Relaxed point defects in MoWTe4 (Pm)

Each is one defect in a periodic cell, named by the atoms that it adds and removes. Nearby atoms may have rearranged, and its site needn't be the most stable one. Unless it was free, the lattice is the bulk crystal's, which may come from another functional.

One interstitial Mo atom (Mo9Te32W8, charge +4, atomic moments summing to 1.8 μB), relaxed in r2SCAN+rVV10:
49
Lattice="-4.095 7.0911 -7.1279 -4.095 -7.0911 -7.1279 -12.2829 0 -0.0004" pbc="T T T"
Mo -14.319 0.008 -14.218
Te -15.375 -1.783 -12.46
Te -18.422 -0.005 -12.442
Te -12.267 -0.024 -12.429
Te -9.197 1.75 -12.445
Mo -16.389 3.548 -10.467
Te -14.31 -0.044 -8.988
Te -8.232 3.545 -8.966
Te -11.232 -5.312 -8.912
Te -5.13 -5.268 -8.913
Te -14.333 -3.552 -8.905
Te -8.17 -3.554 -8.901
Te -11.236 -1.784 -8.916
Te -5.126 -1.829 -8.924
Te -8.22 -0.038 -8.916
Te -5.193 1.645 -8.924
Te -11.213 1.734 -8.932
Te -14.198 3.544 -8.904
Mo -16.384 3.531 -7.271
Mo -16.313 -7.057 -7.158
W -13.299 -1.745 -7.153
Mo -16.327 -0.043 -7.166
W -13.285 1.691 -7.166
W -7.223 5.305 -7.152
W -13.292 5.401 -7.169
W -13.301 -5.354 -7.148
W -7.158 -5.336 -7.092
Mo -10.218 -3.544 -7.116
Mo -4.102 -3.54 -7.094
W -7.148 -1.763 -7.106
Mo -10.232 -0.005 -7.1
W -7.223 1.796 -7.15
Mo -10.248 3.549 -7.141
Te -14.276 -3.546 -5.357
Te -5.107 1.789 -5.419
Te -14.34 3.543 -5.441
Te -5.108 5.295 -5.42
Te -11.277 -5.291 -5.324
Te -8.165 -3.54 -5.31
Te -11.275 -1.796 -5.323
Te -5.103 -1.748 -5.316
Te -14.329 0.002 -5.325
Te -8.175 0.026 -5.321
Te -11.271 1.785 -5.335
Te -8.208 3.548 -5.325
Te -10.214 0.042 -1.865
Te -7.122 -1.726 -1.8
Te -1.086 -1.657 -1.77
Te -4.13 0.041 -1.787

One interstitial Mo atom (Mo9Te32W8, charge +2), relaxed in r2SCAN+rVV10:
49
Lattice="-4.095 7.0911 -7.1279 -4.095 -7.0911 -7.1279 -12.2829 0 -0.0004" pbc="T T T"
Te -15.37 -1.774 -12.461
Te -18.43 -0.011 -12.434
Te -12.303 -0.018 -12.436
Te -15.329 1.772 -12.422
Te -9.277 1.627 -12.296
Te -11.098 -1.778 -9.061
Te -17.471 1.908 -9.073
Te -14.289 -3.597 -8.873
Te -8.171 -3.585 -8.879
Te -5.159 -1.776 -8.906
Te -14.285 0.042 -8.881
Te -8.169 0.025 -8.882
Te -11.243 1.775 -8.924
Te -14.325 3.545 -8.912
Te -8.212 3.562 -8.909
Te -11.273 5.32 -8.883
Te -5.119 5.315 -8.882
Mo -10.236 -7.069 -7.108
Mo -4.1 -7.05 -7.119
W -13.239 -5.395 -7.11
W -7.117 -5.381 -7.111
Mo -4.326 -3.92 -7.116
Mo -10.243 -3.532 -7.107
Mo -15.36 -1.769 -7.116
W -12.853 -1.767 -7.118
W -7.199 -1.775 -7.107
Mo -10.243 -0.011 -7.114
Mo -4.318 0.381 -7.124
W -13.241 1.836 -7.106
W -7.114 1.827 -7.115
Mo -10.243 3.52 -7.111
Mo -4.101 3.495 -7.122
W -13.346 5.317 -7.112
W -7.191 5.319 -7.111
Te -14.288 -3.59 -5.36
Te -14.293 0.038 -5.35
Te -5.106 5.314 -5.358
Te -8.17 -3.586 -5.331
Te -5.156 -1.77 -5.321
Te -8.17 0.038 -5.333
Te -11.233 1.771 -5.295
Te -14.338 3.552 -5.309
Te -8.213 3.56 -5.315
Te -11.1 -1.769 -5.166
Te -5.186 1.91 -5.173
Te -13.375 1.63 -1.933
Te -10.233 -0.009 -1.788
Te -4.116 -0.021 -1.783
Te -7.142 1.77 -1.789

One interstitial Mo atom (Mo9Te32W8, charge +3, atomic moments summing to 2.7 μB), loosely relaxed in r2SCAN+rVV10:
49
Lattice="-4.095 7.0911 -7.1279 -4.095 -7.0911 -7.1279 -12.2829 0 -0.0004" pbc="T T T"
Mo -14.314 -0.003 -14.226
Te -15.373 -1.78 -12.455
Te -18.425 0 -12.435
Te -12.266 -0.02 -12.435
Te -9.208 1.753 -12.449
Mo -16.382 3.553 -10.541
Te -14.317 -0.026 -8.985
Te -17.403 -5.289 -8.917
Te -14.335 -3.55 -8.91
Te -8.16 -3.549 -8.913
Te -17.398 -1.807 -8.925
Te -11.237 -1.773 -8.927
Te -8.21 -0.011 -8.911
Te -11.231 1.746 -8.922
Te -5.186 1.656 -8.937
Te -14.205 3.543 -8.908
Te -8.228 3.544 -8.948
W -13.305 -5.362 -7.158
W -13.302 -1.738 -7.161
Mo -16.384 3.536 -7.221
Mo -16.318 -7.063 -7.145
W -7.157 -5.342 -7.112
Mo -10.215 -3.543 -7.136
Mo -4.112 -3.541 -7.105
W -7.146 -1.754 -7.117
Mo -16.326 -0.031 -7.149
Mo -10.229 0.002 -7.107
W -13.297 1.696 -7.145
W -7.206 1.805 -7.131
Mo -10.252 3.548 -7.129
W -7.216 5.297 -7.13
W -13.305 5.394 -7.145
Te -11.269 -5.298 -5.351
Te -14.287 -3.547 -5.381
Te -5.103 1.79 -5.394
Te -14.342 3.543 -5.412
Te -5.105 5.296 -5.395
Te -8.164 -3.542 -5.332
Te -11.267 -1.79 -5.346
Te -5.109 -1.751 -5.319
Te -14.33 -0.004 -5.318
Te -8.174 0.023 -5.321
Te -11.269 1.78 -5.329
Te -8.208 3.545 -5.313
Te -10.223 0.022 -1.86
Te -7.14 -1.741 -1.791
Te -1.083 -1.674 -1.774
Te -4.118 0.015 -1.79
Te -7.136 1.768 -1.793

One interstitial Mo atom (Mo9Te32W8, charge +1, atomic moments summing to 0.9 μB), relaxed in r2SCAN+rVV10:
49
Lattice="-4.095 7.0911 -7.1279 -4.095 -7.0911 -7.1279 -12.2829 0 -0.0004" pbc="T T T"
Te -15.377 -1.774 -12.463
Te -18.435 -0.016 -12.419
Te -12.316 -0.023 -12.43
Te -15.333 1.773 -12.426
Te -9.283 1.622 -12.283
Te -11.081 -1.781 -9.053
Te -17.473 1.918 -9.082
Te -14.292 -3.602 -8.866
Te -8.151 -3.597 -8.87
Te -5.154 -1.766 -8.906
Te -14.278 0.043 -8.871
Te -8.157 0.036 -8.876
Te -11.241 1.77 -8.922
Te -14.331 3.549 -8.916
Te -8.221 3.564 -8.918
Te -11.282 5.316 -8.881
Te -5.129 5.324 -8.863
Mo -10.242 -7.072 -7.109
Mo -4.095 -7.025 -7.118
W -13.256 -5.407 -7.106
W -7.1 -5.419 -7.111
Mo -4.336 -3.926 -7.111
Mo -10.226 -3.528 -7.108
Mo -15.359 -1.771 -7.12
W -12.85 -1.781 -7.114
W -7.189 -1.77 -7.109
Mo -10.233 -0.016 -7.112
Mo -4.323 0.385 -7.129
W -13.241 1.851 -7.106
W -7.102 1.857 -7.119
Mo -10.244 3.517 -7.111
Mo -4.106 3.484 -7.123
W -13.355 5.318 -7.111
W -7.224 5.319 -7.112
Te -14.295 -3.589 -5.365
Te -14.283 0.036 -5.363
Te -5.118 5.32 -5.378
Te -8.151 -3.597 -5.341
Te -5.151 -1.766 -5.326
Te -8.154 0.049 -5.34
Te -11.234 1.769 -5.294
Te -14.344 3.556 -5.302
Te -8.219 3.561 -5.306
Te -11.078 -1.775 -5.171
Te -5.185 1.915 -5.168
Te -13.376 1.629 -1.944
Te -10.234 -0.012 -1.798
Te -4.127 -0.024 -1.791
Te -7.15 1.773 -1.784

Te in place of one W atom (Mo8Te33W7, charge +2, atomic moments summing to 1.6 μB), relaxed in r2SCAN+rVV10:
48
Lattice="-4.095 7.0911 -7.1279 -4.095 -7.0911 -7.1279 -12.2829 0 -0.0004" pbc="T T T"
Te -18.476 -0.318 -12.371
Te -12.191 -0.001 -12.383
Te -9.187 1.774 -12.445
Te -8.099 -3.548 -8.967
Te -14.377 -3.249 -9.029
Te -14.38 0.1 -8.993
Te -14.384 3.44 -9.002
Te -11.243 -1.78 -8.91
Te -5.141 -1.741 -8.949
Te -8.196 -0.001 -8.913
Te -11.256 1.771 -8.908
Te -5.157 1.77 -8.914
Te -8.199 3.551 -8.921
Te -5.147 5.277 -8.926
Te -11.159 -5.322 -8.75
W -13.333 -1.578 -7.151
Te -14.09 -5.329 -7.14
W -7.146 -5.331 -7.12
Mo -10.047 -3.489 -7.126
Mo -4.152 -3.481 -7.133
W -7.139 -1.773 -7.127
Mo -16.37 0.001 -7.132
Mo -10.244 -0.013 -7.121
W -13.345 1.783 -7.14
W -7.193 1.781 -7.123
Mo -16.362 3.527 -7.13
Mo -10.233 3.553 -7.128
W -13.35 5.106 -7.135
W -7.175 5.325 -7.119
Mo -4.143 7.035 -7.128
Mo -10.025 7.05 -7.123
Te -11.14 -5.31 -5.47
Te -11.265 -1.785 -5.36
Te -11.254 5.339 -5.371
Te -8.093 -3.538 -5.276
Te -14.382 -3.235 -5.254
Te -5.132 -1.735 -5.306
Te -8.194 -0.001 -5.33
Te -14.367 0.095 -5.293
Te -11.266 1.776 -5.341
Te -5.154 1.765 -5.34
Te -14.372 3.442 -5.269
Te -8.2 3.548 -5.318
Te -5.141 5.279 -5.318
Te -10.293 -0.324 -1.899
Te -4.005 -0.004 -1.851
Te -7.157 -1.754 -1.765
Te -13.287 1.769 -1.804

Te in place of one W atom (Mo8Te33W7, charge +4), relaxed in r2SCAN+rVV10:
48
Lattice="-4.095 7.0911 -7.1279 -4.095 -7.0911 -7.1279 -12.2829 0 -0.0004" pbc="T T T"
Te -18.534 -0.228 -12.49
Te -15.34 -1.762 -12.439
Te -9.248 -1.847 -12.379
Te -12.182 -0.015 -12.404
Te -9.183 1.781 -12.449
Te -8.081 -3.526 -8.97
Te -11.258 -1.78 -8.965
Te -17.437 -1.697 -9.028
Te -14.353 0.074 -8.998
Te -14.352 3.476 -8.991
Te -14.453 -3.317 -8.894
Te -8.208 -0.01 -8.9
Te -11.274 1.775 -8.911
Te -5.122 1.772 -8.889
Te -8.204 3.548 -8.911
Te -13.324 -5.315 -7.13
W -7.144 -5.314 -7.123
Mo -10.054 -3.432 -7.149
Mo -4.316 -3.41 -7.134
W -7.085 -1.781 -7.127
W -13.279 -1.554 -7.14
Mo -16.348 -0.062 -7.133
Mo -10.304 -0.037 -7.13
W -13.352 1.777 -7.134
W -7.192 1.775 -7.127
Mo -16.341 3.593 -7.13
Mo -10.281 3.579 -7.13
W -13.273 5.102 -7.124
W -7.125 5.319 -7.123
Mo -10.041 6.979 -7.132
Mo -4.291 6.975 -7.122
Te -11.005 -5.312 -5.364
Te -14.458 -3.309 -5.377
Te -8.214 -0.008 -5.352
Te -5.12 1.767 -5.375
Te -8.095 -3.518 -5.289
Te -11.266 -1.791 -5.316
Te -14.346 0.071 -5.277
Te -11.274 1.776 -5.343
Te -14.343 3.473 -5.266
Te -8.209 3.546 -5.337
Te -5.151 -1.696 -5.229
Te -13.35 -1.844 -1.87
Te -7.161 -1.761 -1.822
Te -10.355 -0.238 -1.762
Te -3.987 -0.019 -1.842
Te -13.272 1.768 -1.8
Te -6.925 1.768 -1.783

Te in place of one W atom (Mo8Te33W7, charge -2), loosely relaxed in r2SCAN+rVV10:
48
Lattice="-4.095 7.0911 -7.1279 -4.095 -7.0911 -7.1279 -12.2829 0 -0.0004" pbc="T T T"
Te -15.382 -1.734 -12.481
Te -12.234 -0.005 -12.449
Te -18.583 -0.2 -12.341
Te -15.114 1.813 -12.338
Te -17.421 -1.736 -8.967
Te -14.373 0.035 -8.97
Te -14.377 3.518 -8.951
Te -17.359 -5.312 -8.887
Te -8.12 -3.538 -8.938
Te -14.388 -3.425 -8.921
Te -11.274 -1.777 -8.898
Te -8.224 -0.004 -8.913
Te -11.3 1.771 -8.916
Te -5.164 1.767 -8.925
Te -8.238 3.548 -8.919
Te -13.171 -5.568 -7.12
W -7.137 -5.316 -7.122
Mo -10.102 -3.475 -7.119
Mo -4.2 -3.438 -7.118
W -7.131 -1.748 -7.13
W -13.325 -1.62 -7.13
Mo -10.268 0.002 -7.12
Mo -4.107 -0.008 -7.139
W -13.374 1.773 -7.14
W -7.212 1.775 -7.135
Mo -10.285 3.559 -7.134
Mo -4.133 3.551 -7.145
W -13.347 5.229 -7.129
W -7.155 5.293 -7.133
Mo -4.22 6.974 -7.123
Mo -10.142 7.08 -7.134
Te -5.077 -5.313 -5.351
Te -11.285 -1.781 -5.351
Te -5.154 1.771 -5.364
Te -8.113 -3.523 -5.305
Te -14.398 -3.411 -5.319
Te -5.141 -1.717 -5.284
Te -14.376 0.046 -5.3
Te -8.215 0.005 -5.337
Te -11.305 1.783 -5.342
Te -14.383 3.504 -5.323
Te -8.236 3.548 -5.341
Te -5.172 5.253 -5.292
Te -1.076 -1.82 -1.851
Te -10.388 -0.183 -1.9
Te -6.942 1.818 -1.901
Te -7.195 -1.73 -1.782
Te -4.043 0 -1.799

Te in place of one W atom (Mo8Te33W7, charge -4), relaxed in r2SCAN+rVV10:
48
Lattice="-4.095 7.0911 -7.1279 -4.095 -7.0911 -7.1279 -12.2829 0 -0.0004" pbc="T T T"
Te -15.419 -1.664 -12.545
Te -18.508 -0.164 -12.487
Te -12.141 -0.046 -12.502
Te -9.086 1.772 -12.464
Te -9.26 -1.868 -12.356
Te -14.891 1.772 -12.066
Te -14.391 0.038 -9.056
Te -17.439 -1.717 -9.025
Te -8.278 -0.001 -8.986
Te -14.393 3.507 -9.046
Te -8.273 3.542 -8.97
Te -17.27 -5.325 -8.89
Te -8.072 -3.528 -8.853
Te -14.417 -3.389 -8.867
Te -11.37 1.778 -8.861
Te -11.325 -1.863 -8.839
Te -5.171 1.772 -8.824
W -7.364 1.76 -7.152
Mo -10.13 -6.911 -7.13
Te -12.601 -5.283 -7.148
W -6.995 -5.333 -7.117
Mo -10.172 -3.715 -7.123
Mo -4.245 -3.37 -7.12
W -7.109 -1.605 -7.142
W -13.43 -1.503 -7.12
Mo -16.31 -0.108 -7.148
Mo -10.254 -0.039 -7.135
W -13.55 1.762 -7.142
Mo -10.264 3.601 -7.136
Mo -16.322 3.653 -7.142
W -13.446 5.049 -7.105
W -7.093 5.158 -7.137
Mo -4.249 6.903 -7.108
Te -5.164 1.769 -5.508
Te -8.066 -3.501 -5.393
Te -14.42 -3.378 -5.375
Te -11.322 -1.855 -5.404
Te -11.371 1.781 -5.419
Te -8.276 0.01 -5.298
Te -8.271 3.532 -5.311
Te -5.166 -1.683 -5.244
Te -14.413 0.065 -5.208
Te -14.41 3.457 -5.2
Te -6.715 1.778 -2.193
Te -13.336 -1.835 -1.905
Te -7.253 -1.654 -1.693
Te -10.326 -0.16 -1.736
Te -3.952 -0.036 -1.738

Te in place of one W atom (Mo8Te33W7, charge -6, atomic moments summing to 1.8 μB), relaxed in r2SCAN+rVV10:
48
Lattice="-4.095 7.0911 -7.1279 -4.095 -7.0911 -7.1279 -12.2829 0 -0.0004" pbc="T T T"
Te -12.083 0.03 -12.496
Te -18.625 -0.315 -11.947
Te -8.14 -3.505 -9.198
Te -14.34 0.018 -9.234
Te -8.253 3.567 -9.225
Te -11.055 -5.312 -8.912
Te -14.445 -3.395 -8.891
Te -5.18 -1.637 -8.886
Te -11.263 1.818 -8.875
Te -5.166 1.763 -8.851
Te -5.201 5.317 -8.879
Te -17.309 -5.323 -8.754
Te -11.326 -1.837 -8.818
Te -8.191 0.023 -8.77
Te -14.297 3.443 -8.844
Te -11.322 5.371 -8.756
Te -13.617 -5.913 -7.168
W -13.369 1.441 -7.152
Mo -16.037 6.885 -7.153
Mo -10.001 -7.045 -7.099
W -7.259 -4.981 -7.115
Mo -9.894 -3.526 -7.128
Mo -4.192 -3.302 -7.088
W -7.24 -2.035 -7.119
W -13.536 -1.487 -7.142
Mo -16.099 0.013 -7.137
Mo -10.339 0.015 -7.102
W -7.315 2.117 -7.134
Mo -9.963 3.545 -7.126
Mo -4.126 3.568 -7.127
W -7.334 5.034 -7.134
W -13.653 5.502 -7.145
Te -5.026 -5.355 -5.482
Te -11.359 -1.878 -5.453
Te -8.167 0.027 -5.455
Te -11.349 5.353 -5.492
Te -14.418 -3.405 -5.355
Te -11.292 1.85 -5.378
Te -5.166 1.755 -5.423
Te -14.278 3.434 -5.439
Te -5.202 5.335 -5.393
Te -11.084 -5.292 -5.342
Te -5.201 -1.588 -5.319
Te -14.336 0.03 -5.059
Te -8.149 -3.495 -5.036
Te -8.235 3.561 -5.035
Te -10.39 -0.29 -2.36
Te -3.917 0.047 -1.727

Te in place of one W atom (Mo8Te33W7, charge +3, atomic moments summing to 0.6 μB), relaxed in r2SCAN+rVV10:
48
Lattice="-4.095 7.0911 -7.1279 -4.095 -7.0911 -7.1279 -12.2829 0 -0.0004" pbc="T T T"
Te -15.351 -1.74 -12.488
Te -18.482 -0.325 -12.371
Te -9.192 1.776 -12.438
Te -12.183 0.004 -12.341
Te -8.091 -3.555 -8.981
Te -14.374 -3.254 -9.024
Te -14.383 0.096 -8.996
Te -14.39 3.443 -9.012
Te -11.242 -1.788 -8.922
Te -5.145 -1.744 -8.944
Te -8.196 -0.007 -8.907
Te -11.262 1.781 -8.9
Te -5.157 1.767 -8.922
Te -8.198 3.557 -8.922
Te -5.162 5.284 -8.916
Te -11.126 -5.319 -8.735
W -13.329 -1.578 -7.152
Te -14.082 -5.339 -7.144
W -7.168 -5.339 -7.116
Mo -10.019 -3.468 -7.13
Mo -4.155 -3.486 -7.13
W -7.151 -1.792 -7.124
Mo -16.371 0.003 -7.133
Mo -10.259 -0.021 -7.124
W -13.36 1.789 -7.144
W -7.188 1.783 -7.127
Mo -16.361 3.521 -7.133
Mo -10.233 3.577 -7.129
W -13.344 5.095 -7.135
W -7.216 5.35 -7.119
Mo -9.968 7.025 -7.114
Mo -4.152 7.045 -7.127
Te -11.099 -5.319 -5.475
Te -11.266 -1.79 -5.352
Te -11.274 1.784 -5.353
Te -8.094 -3.547 -5.256
Te -14.369 -3.243 -5.261
Te -5.135 -1.737 -5.307
Te -8.198 -0.004 -5.34
Te -14.366 0.093 -5.297
Te -5.156 1.765 -5.338
Te -14.377 3.443 -5.264
Te -8.2 3.552 -5.321
Te -5.153 5.279 -5.33
Te -10.3 -0.334 -1.899
Te -4.005 0.006 -1.887
Te -7.16 -1.736 -1.77
Te -13.296 1.771 -1.803

Te in place of one W atom (Mo8Te33W7, charge +1, atomic moments summing to 0.7 μB), relaxed in r2SCAN+rVV10:
48
Lattice="-4.095 7.0911 -7.1279 -4.095 -7.0911 -7.1279 -12.2829 0 -0.0004" pbc="T T T"
Mo -14.166 -0.015 -14.216
Te -15.355 -1.759 -12.485
Te -9.176 1.775 -12.45
Te -18.482 -0.312 -12.357
Te -12.183 -0.009 -12.404
Te -14.383 -3.258 -9.037
Te -14.372 0.095 -8.989
Te -14.379 3.447 -8.996
Te -8.089 -3.539 -8.943
Te -11.242 -1.771 -8.924
Te -17.422 -1.739 -8.95
Te -8.192 -0.001 -8.918
Te -11.25 1.777 -8.912
Te -5.161 1.77 -8.911
Te -8.205 3.548 -8.921
Te -11.252 5.345 -8.874
Te -5.145 5.279 -8.929
Te -11.17 -5.302 -8.798
Mo -10.094 -3.513 -7.161
W -13.322 -1.592 -7.156
Te -14.062 -5.333 -7.138
W -7.131 -5.331 -7.118
Mo -4.14 -3.472 -7.134
W -7.131 -1.758 -7.123
Mo -16.371 -0.001 -7.135
Mo -10.235 -0.014 -7.128
W -13.337 1.787 -7.143
W -7.203 1.778 -7.121
Mo -16.364 3.528 -7.133
Mo -10.231 3.552 -7.12
W -13.35 5.119 -7.128
W -7.164 5.313 -7.123
Mo -4.128 7.025 -7.126
Te -11.162 -5.328 -5.428
Te -11.258 -1.791 -5.377
Te -8.123 -3.542 -5.304
Te -14.374 -3.24 -5.253
Te -5.128 -1.735 -5.304
Te -8.198 0 -5.324
Te -14.358 0.092 -5.305
Te -11.262 1.769 -5.34
Te -5.155 1.765 -5.344
Te -14.372 3.441 -5.273
Te -8.199 3.549 -5.317
Te -5.137 5.276 -5.32
Te -10.289 -0.318 -1.903
Te -4.032 0.002 -1.822
Te -13.277 1.768 -1.795

Te in place of one W atom (Mo8Te33W7, charge -1, atomic moments summing to 0.8 μB), relaxed in r2SCAN+rVV10:
48
Lattice="-4.095 7.0911 -7.1279 -4.095 -7.0911 -7.1279 -12.2829 0 -0.0004" pbc="T T T"
Te -15.386 -1.74 -12.464
Te -12.237 -0.007 -12.467
Te -18.628 -0.199 -12.334
Te -15.068 1.848 -12.302
Te -17.424 -1.716 -8.967
Te -14.376 0.049 -8.968
Te -17.349 -5.298 -8.882
Te -8.09 -3.522 -8.945
Te -14.379 -3.443 -8.885
Te -11.292 -1.779 -8.883
Te -8.235 0.005 -8.922
Te -11.302 1.775 -8.914
Te -5.171 1.771 -8.926
Te -14.377 3.524 -8.945
Te -8.255 3.544 -8.938
Mo -10.178 -7.07 -7.13
Te -12.988 -5.831 -7.117
W -7.125 -5.301 -7.122
Mo -10.066 -3.485 -7.119
Mo -4.174 -3.407 -7.115
W -7.138 -1.719 -7.13
W -13.372 -1.635 -7.127
Mo -10.271 0.007 -7.12
Mo -4.11 0.005 -7.138
W -13.368 1.787 -7.136
W -7.231 1.784 -7.141
Mo -10.288 3.566 -7.131
Mo -4.139 3.556 -7.148
W -13.362 5.254 -7.129
W -7.17 5.268 -7.139
Mo -4.243 6.941 -7.125
Te -5.067 -5.302 -5.357
Te -14.385 -3.433 -5.351
Te -11.301 -1.782 -5.365
Te -5.163 1.778 -5.37
Te -8.081 -3.507 -5.296
Te -5.145 -1.695 -5.281
Te -8.224 0.018 -5.332
Te -14.381 0.064 -5.297
Te -11.307 1.788 -5.34
Te -14.384 3.514 -5.327
Te -8.249 3.545 -5.334
Te -5.198 5.233 -5.282
Te -1.102 -1.839 -1.87
Te -10.433 -0.187 -1.909
Te -6.9 1.856 -1.934
Te -7.196 -1.731 -1.787
Te -4.049 0.002 -1.784

Te in place of one W atom (Mo8Te33W7, charge -3, atomic moments summing to 0.9 μB), relaxed in r2SCAN+rVV10:
48
Lattice="-4.095 7.0911 -7.1279 -4.095 -7.0911 -7.1279 -12.2829 0 -0.0004" pbc="T T T"
Te -15.409 -1.676 -12.533
Te -18.508 -0.153 -12.482
Te -12.151 -0.04 -12.508
Te -9.099 1.777 -12.458
Te -9.254 -1.856 -12.384
Te -14.9 1.768 -12.064
Te -17.438 -1.724 -9.011
Te -14.394 0.038 -9.023
Te -8.271 -0.002 -8.972
Te -14.389 3.509 -9.018
Te -8.273 3.541 -8.972
Te -17.285 -5.317 -8.903
Te -8.086 -3.533 -8.862
Te -14.409 -3.412 -8.874
Te -11.349 1.776 -8.869
Te -5.183 1.776 -8.859
Te -11.321 -1.856 -8.846
Mo -16.351 -0.079 -7.154
W -7.338 1.77 -7.153
Mo -16.352 3.629 -7.151
Mo -10.145 -6.925 -7.128
Te -12.61 -5.297 -7.136
W -7.003 -5.321 -7.118
Mo -10.175 -3.697 -7.119
Mo -4.227 -3.395 -7.118
W -7.116 -1.633 -7.141
W -13.419 -1.544 -7.121
Mo -10.264 -0.035 -7.129
W -13.497 1.765 -7.14
Mo -10.261 3.591 -7.134
W -13.424 5.09 -7.107
W -7.106 5.165 -7.138
Mo -4.239 6.939 -7.116
Te -5.169 1.776 -5.483
Te -8.075 -3.508 -5.381
Te -14.418 -3.392 -5.355
Te -11.323 -1.85 -5.394
Te -11.351 1.781 -5.399
Te -5.162 -1.69 -5.261
Te -8.264 0.011 -5.309
Te -8.266 3.532 -5.309
Te -14.415 0.06 -5.239
Te -14.412 3.467 -5.236
Te -6.733 1.776 -2.178
Te -13.339 -1.824 -1.889
Te -7.238 -1.669 -1.707
Te -10.323 -0.151 -1.748
Te -3.965 -0.029 -1.736

Te in place of one Mo atom (Mo7Te33W8, charge +2, atomic moments summing to 1.5 μB), relaxed in r2SCAN+rVV10:
48
Lattice="-4.095 7.0911 -7.1279 -4.095 -7.0911 -7.1279 -12.2829 0 -0.0004" pbc="T T T"
Te -18.287 0.011 -12.604
Te -12.26 0.002 -12.464
Te -15.262 -1.776 -12.366
Te -15.259 1.785 -12.391
Te -17.452 -5.032 -9.043
Te -17.441 -1.68 -8.996
Te -17.444 1.677 -9.008
Te -17.466 5.01 -9.043
Te -14.306 -3.554 -8.907
Te -8.214 -3.507 -8.945
Te -11.27 -1.771 -8.922
Te -14.32 0.002 -8.902
Te -8.223 -0.005 -8.908
Te -11.272 1.778 -8.925
Te -8.222 3.499 -8.921
Te -14.314 3.572 -8.892
W -13.099 -5.242 -7.122
W -7.213 -5.233 -7.132
Mo -10.222 -3.544 -7.126
Mo -4.129 -3.366 -7.149
W -13.304 -1.786 -7.119
W -7.147 -1.773 -7.131
Mo -10.272 0.006 -7.124
Mo -4.141 0.012 -7.141
W -13.295 1.788 -7.125
W -7.137 1.755 -7.132
Mo -4.147 3.35 -7.136
Mo -10.261 3.558 -7.12
W -7.205 5.246 -7.128
W -13.074 5.262 -7.121
Mo -10.248 7.078 -7.12
Te -14.33 -3.557 -5.356
Te -14.322 3.575 -5.368
Te -8.206 -3.502 -5.307
Te -11.266 -1.771 -5.322
Te -5.145 -1.685 -5.291
Te -14.332 0.008 -5.344
Te -8.221 -0.006 -5.35
Te -5.151 1.678 -5.266
Te -11.273 1.774 -5.313
Te -8.214 3.501 -5.324
Te -5.173 -5.017 -5.24
Te -5.177 5.012 -5.228
Te -7.078 -1.778 -1.868
Te -4.078 -0.002 -1.781
Te -7.078 1.775 -1.849
Te -10.104 -0.001 -1.628
Te -0.779 -0.009 -0.011

Te in place of one Mo atom (Mo7Te33W8, charge +4), relaxed in r2SCAN+rVV10:
48
Lattice="-4.095 7.0911 -7.1279 -4.095 -7.0911 -7.1279 -12.2829 0 -0.0004" pbc="T T T"
Te -18.15 0.007 -12.517
Te -12.265 0.009 -12.459
Te -15.255 -1.796 -12.392
Te -15.26 1.81 -12.4
Te -14.331 -3.553 -8.963
Te -8.233 -3.468 -9.014
Te -17.422 -1.707 -9.017
Te -17.421 1.713 -9.007
Te -8.245 3.472 -8.984
Te -14.332 3.559 -8.951
Te -5.251 -5.104 -8.9
Te -11.279 -1.778 -8.932
Te -14.336 0.004 -8.864
Te -8.189 -0.003 -8.859
Te -11.279 1.767 -8.944
Te -5.254 5.093 -8.896
Mo -10.234 -7.086 -7.124
W -13.091 -5.173 -7.145
W -7.38 -5.173 -7.132
Mo -10.19 -3.528 -7.125
Mo -16.363 -3.336 -7.142
W -7.107 -1.852 -7.134
W -13.319 -1.843 -7.13
Mo -10.314 0.001 -7.13
Mo -4.2 0.003 -7.135
W -13.294 1.847 -7.128
W -7.102 1.835 -7.131
Mo -16.358 3.336 -7.126
Mo -10.238 3.521 -7.125
W -13.085 5.17 -7.126
W -7.359 5.196 -7.122
Te -5.255 -5.098 -5.376
Te -14.339 0.006 -5.39
Te -8.188 -0.006 -5.41
Te -5.24 5.106 -5.363
Te -14.342 -3.563 -5.316
Te -11.287 -1.774 -5.322
Te -5.133 -1.714 -5.263
Te -5.132 1.705 -5.253
Te -11.281 1.763 -5.305
Te -8.237 3.467 -5.266
Te -14.326 3.556 -5.305
Te -8.23 -3.466 -5.241
Te -7.066 -1.799 -1.855
Te -7.06 1.805 -1.854
Te -9.963 -0.002 -1.753
Te -4.07 -0.004 -1.789
Te -0.006 0.001 -0.012

Te in place of one Mo atom (Mo7Te33W8, charge -2), loosely relaxed in r2SCAN+rVV10:
48
Lattice="-4.095 7.0911 -7.1279 -4.095 -7.0911 -7.1279 -12.2829 0 -0.0004" pbc="T T T"
Te -12.231 0.005 -12.502
Te -15.277 -1.788 -12.424
Te -18.217 0.002 -12.434
Te -15.283 1.787 -12.426
Te -5.205 -5.148 -9.004
Te -8.211 -3.506 -8.978
Te -17.427 -1.743 -8.97
Te -17.424 1.739 -8.978
Te -8.207 3.502 -8.98
Te -5.215 5.141 -9.007
Te -14.329 -3.556 -8.914
Te -11.28 -1.779 -8.913
Te -14.343 -0.007 -8.914
Te -8.203 0 -8.905
Te -11.28 1.779 -8.915
Te -14.333 3.573 -8.912
W -13.166 -5.225 -7.118
W -7.252 -5.188 -7.124
Mo -10.192 -3.541 -7.132
Mo -4.099 -3.409 -7.134
W -13.327 -1.788 -7.122
W -7.157 -1.804 -7.139
Mo -10.271 0.002 -7.133
Mo -4.153 0.003 -7.148
W -13.325 1.784 -7.136
W -7.147 1.802 -7.141
Mo -4.114 3.411 -7.135
Mo -10.189 3.534 -7.132
W -7.259 5.193 -7.124
W -13.139 5.251 -7.137
Mo -10.227 7.087 -7.124
Te -4.171 7.079 -7.128
Te -14.353 0.007 -5.351
Te -8.196 0.004 -5.379
Te -14.333 3.574 -5.363
Te -14.341 -3.556 -5.338
Te -8.213 -3.49 -5.276
Te -11.274 -1.775 -5.341
Te -5.14 -1.731 -5.313
Te -5.139 1.726 -5.302
Te -11.279 1.778 -5.339
Te -8.209 3.489 -5.284
Te -5.214 -5.131 -5.246
Te -5.218 5.121 -5.238
Te -7.081 -1.786 -1.83
Te -10.034 0.003 -1.811
Te -7.103 1.774 -1.82
Te -4.041 0.004 -1.742
